Relaxed surfaces of CdGaSbS (Pmn21)

Miller indices refer to the conventional cell with roughly a = 4.2 Å, b = 8.5 Å, c = 6.0 Å. A slab's termination, or an adsorbate's site, needn't be the most stable one. Unless it was free, the lattice is the bulk crystal's, which may come from another functional.

A (010) slab (4 Cd, 4 Ga, 4 S and 4 Sb atoms), relaxed in r2SCAN+rVV10:
16
Lattice="4.2402 0 0 0 6.0122 0 0 0 29.0337" pbc="T T F"
S 0 1.197 7.106
Cd 2.12 2.468 7.623
Ga 0 0.141 9.153
Sb 2.12 4.632 9.302
Sb 0 1.595 11.366
Ga 2.12 3.131 11.467
Cd 0 5.763 13.434
S 2.12 4.279 13.498
S 0 1.273 15.536
Cd 2.12 2.757 15.6
Ga 0 0.125 17.567
Sb 2.12 4.601 17.668
Sb 0 1.626 19.732
Ga 2.12 3.147 19.88
Cd 0 5.474 21.41
S 2.12 4.203 21.928

A (100) slab (6 Cd, 6 Ga, 6 S and 6 Sb atoms), relaxed in r2SCAN+rVV10:
24
Lattice="6.0122 0 0 0 8.359 0 0 0 24.9805" pbc="T T F"
Sb 4.723 7.352 6.794
S 4.201 3.112 7.207
Ga 3.396 1.061 7.662
Cd 3.081 5.358 7.741
Ga 5.93 7.243 9.157
Cd 5.678 3.129 9.277
Sb 1.444 1.017 9.363
S 1.132 5.238 9.358
S 4.136 3.151 11.396
Sb 4.493 7.3 11.373
Ga 3.009 1.104 11.48
Cd 2.611 5.264 11.504
Cd 5.617 3.095 13.476
Ga 0.003 7.255 13.501
Sb 1.487 1.058 13.608
S 1.13 5.208 13.585
S 4.138 3.121 15.622
Sb 4.45 7.342 15.617
Cd 2.672 5.23 15.704
Ga 2.924 1.116 15.823
Cd 0.075 3.001 17.24
Ga 0.39 7.298 17.318
S 1.195 5.247 17.773
Sb 1.716 1.007 18.187

A (122) slab (10 Cd, 10 Ga, 10 S and 10 Sb atoms), relaxed in r2SCAN+rVV10 with the first 8 atoms held:
40
Lattice="10.2965 0 0 3.5105 9.7847 0 0 0 23.1504" pbc="T T F"
Cd 6.185 1.645 11.443
S 7.022 4.093 11.44
Cd 6.208 8.997 11.42
S 3.591 1.639 11.453
Ga 9.344 3.965 11.661
Ga 2.61 6.372 11.73
Sb 10.283 6.404 11.674
Sb 3.455 8.845 11.684
Sb 3.324 1.721 7.095
S 7.069 4.287 7.134
Sb 3.415 9.001 7.116
S 10.537 6.665 7.216
Cd 5.982 2.117 7.689
Cd 9.455 4.459 7.764
Ga 12.681 6.753 7.897
Ga 5.932 9.212 7.873
Cd 6.226 5.351 9.243
S 7.061 0.457 9.334
S 7.084 7.813 9.288
Cd 9.678 7.839 9.35
Ga 9.395 0.233 9.459
Ga 2.666 2.605 9.502
Sb 10.344 2.671 9.615
Sb 3.484 5.12 9.586
S 7.062 7.645 13.471
Cd 2.643 2.891 13.569
S 3.567 5.288 13.558
Cd 6.188 5.178 13.662
Sb 6.807 0.223 13.754
Ga 9.424 0.263 13.893
Sb 10.185 2.773 13.862
Ga 9.385 7.536 13.889
Cd 5.943 9.25 15.034
Ga 5.716 1.935 15.342
Cd 12.594 6.718 15.276
Ga 9.023 4.351 15.581
S 3.494 1.631 15.663
S 3.566 8.921 15.674
Sb 6.521 4.204 16.283
Sb 10.028 6.647 16.286
